Relaxed structures from a DFT study of atomic H adsorbed on bare Au(111)

They can include metastable forms and reference structures, such as a clean host or a free molecule. Learned potentials proposed many of the starting structures, and made any amorphous part.

A slab (Au64H), relaxed in rev-vdW-DF2 with the first 32 atoms held:
65
Lattice="11.688 0 0 -5.844 10.1221 0 0 0 24.1872" pbc="T T F"
Au 0 1.687 5.039
Au 2.922 1.687 5.039
Au 5.844 1.687 5.039
Au 8.766 1.687 5.039
Au -1.461 4.218 5.039
Au 1.461 4.218 5.039
Au 4.383 4.218 5.039
Au 7.305 4.218 5.039
Au -2.922 6.748 5.039
Au 0 6.748 5.039
Au 2.922 6.748 5.039
Au 5.844 6.748 5.039
Au -4.383 9.279 5.039
Au -1.461 9.279 5.039
Au 1.461 9.279 5.039
Au 4.383 9.279 5.039
Au 1.461 0.844 7.424
Au 4.383 0.844 7.424
Au 7.304 0.844 7.424
Au 10.227 0.844 7.424
Au 0 3.374 7.424
Au 2.922 3.374 7.424
Au 5.844 3.374 7.424
Au 8.766 3.374 7.424
Au -1.461 5.905 7.424
Au 1.461 5.905 7.424
Au 4.383 5.905 7.424
Au 7.304 5.905 7.424
Au -2.922 8.435 7.424
Au 0 8.435 7.424
Au 2.922 8.435 7.424
Au 5.844 8.435 7.424
Au 2.884 0.022 9.801
Au 5.794 0.029 9.801
Au 8.697 0.028 9.806
Au 11.633 0.035 9.787
Au 1.404 2.56 9.787
Au 4.329 2.56 9.793
Au 7.255 2.562 9.794
Au 10.176 2.56 9.783
Au -0.059 5.107 9.806
Au 2.866 5.089 9.791
Au 5.792 5.091 9.793
Au 8.713 5.088 9.794
Au -1.511 7.62 9.801
Au 1.404 7.624 9.793
Au 4.33 7.626 9.79
Au 7.253 7.624 9.793
Au -0.081 1.733 12.199
Au 2.831 1.744 12.194
Au 8.696 1.747 12.198
Au 5.763 1.754 12.181
Au -1.548 4.248 12.198
Au 1.384 4.249 12.191
Au 4.305 4.265 12.197
Au 7.224 4.264 12.202
Au -0.078 6.725 12.245
Au -3.02 6.784 12.181
Au 2.861 6.783 12.179
Au 5.764 6.792 12.196
Au -4.478 9.329 12.194
Au 4.317 9.329 12.191
Au 1.442 9.357 12.245
Au -1.603 9.36 12.256
H -0.087 8.485 12.946

A slab (Au64H), relaxed in vdW-DF2 with the first 32 atoms held:
65
Lattice="12.3119 0 0 -6.1559 10.6624 0 0 0 25.4784" pbc="T T F"
Au 0 1.777 5.308
Au 3.078 1.777 5.308
Au 6.156 1.777 5.308
Au 9.234 1.777 5.308
Au -1.539 4.443 5.308
Au 1.539 4.443 5.308
Au 4.617 4.443 5.308
Au 7.694 4.443 5.308
Au -3.078 7.109 5.308
Au 0 7.109 5.308
Au 3.078 7.109 5.308
Au 6.156 7.109 5.308
Au -4.617 9.774 5.308
Au -1.539 9.774 5.308
Au 1.539 9.774 5.308
Au 4.617 9.774 5.308
Au 1.539 0.889 7.821
Au 4.617 0.889 7.821
Au 7.694 0.889 7.821
Au 10.773 0.889 7.821
Au 0 3.554 7.821
Au 3.078 3.554 7.821
Au 6.156 3.554 7.821
Au 9.234 3.554 7.821
Au -1.539 6.22 7.821
Au 1.539 6.22 7.821
Au 4.617 6.22 7.821
Au 7.694 6.22 7.821
Au -3.078 8.886 7.821
Au 0 8.886 7.821
Au 3.078 8.886 7.821
Au 6.156 8.886 7.821
Au 3.056 0.013 10.329
Au 6.103 0.029 10.332
Au 9.136 0.027 10.336
Au 12.245 0.043 10.305
Au 1.468 2.702 10.306
Au 4.552 2.695 10.31
Au 7.641 2.699 10.318
Au 10.708 2.703 10.3
Au -0.072 5.403 10.336
Au 3.008 5.36 10.307
Au 6.101 5.363 10.307
Au 9.178 5.362 10.317
Au -1.59 8.029 10.332
Au 1.466 8.039 10.322
Au 4.557 8.043 10.306
Au 7.637 8.038 10.31
Au 6.045 1.873 12.849
Au 3.021 7.141 12.832
Au -3.217 7.156 12.849
Au -0.09 1.829 12.872
Au 2.962 1.843 12.864
Au 9.154 1.85 12.892
Au -1.643 4.475 12.892
Au 1.43 4.481 12.865
Au 4.519 4.5 12.858
Au 7.611 4.491 12.867
Au 6.058 7.164 12.858
Au -4.732 9.841 12.864
Au 4.529 9.849 12.865
Au -0.083 7.047 12.983
Au -1.722 9.88 12.986
Au 1.55 9.876 12.983
H -0.132 8.961 13.452

A slab (Au64H), relaxed in RPBE with the first 32 atoms held:
65
Lattice="11.8724 0 0 -5.9362 10.2818 0 0 0 24.5688" pbc="T T F"
Au 0 1.714 5.119
Au 2.968 1.714 5.119
Au 5.936 1.714 5.119
Au 8.904 1.714 5.119
Au -1.484 4.284 5.119
Au 1.484 4.284 5.119
Au 4.452 4.284 5.119
Au 7.42 4.284 5.119
Au -2.968 6.855 5.119
Au 0 6.855 5.119
Au 2.968 6.855 5.119
Au 5.936 6.855 5.119
Au -4.452 9.425 5.119
Au -1.484 9.425 5.119
Au 1.484 9.425 5.119
Au 4.452 9.425 5.119
Au 1.484 0.857 7.542
Au 4.452 0.857 7.542
Au 7.42 0.857 7.542
Au 10.389 0.857 7.542
Au 0 3.427 7.542
Au 2.968 3.427 7.542
Au 5.936 3.427 7.542
Au 8.904 3.427 7.542
Au -1.484 5.998 7.542
Au 1.484 5.998 7.542
Au 4.452 5.998 7.542
Au 7.42 5.998 7.542
Au -2.968 8.568 7.542
Au 0 8.568 7.542
Au 2.968 8.568 7.542
Au 5.936 8.568 7.542
Au 5.886 0.032 9.949
Au 11.816 0.036 9.939
Au 1.424 2.601 9.939
Au 4.395 2.601 9.945
Au 7.37 2.604 9.946
Au 10.336 2.6 9.934
Au 2.91 5.169 9.942
Au 5.883 5.171 9.946
Au 8.85 5.168 9.946
Au -1.537 7.739 9.949
Au 1.427 7.744 9.941
Au 4.399 7.748 9.942
Au 7.365 7.745 9.945
Au 2.935 0.019 9.956
Au 8.826 0.027 9.964
Au -0.062 5.195 9.964
Au -0.083 1.761 12.393
Au 2.874 1.768 12.388
Au 5.853 1.789 12.373
Au 8.831 1.772 12.393
Au -1.571 4.317 12.393
Au 1.401 4.32 12.385
Au 4.37 4.332 12.392
Au 7.339 4.33 12.399
Au -3.075 6.889 12.373
Au 2.911 6.887 12.371
Au 5.854 6.901 12.392
Au -4.546 9.478 12.388
Au 4.379 9.479 12.385
Au -0.079 6.838 12.452
Au -1.624 9.506 12.463
Au 1.458 9.501 12.452
H -0.09 8.62 13.119
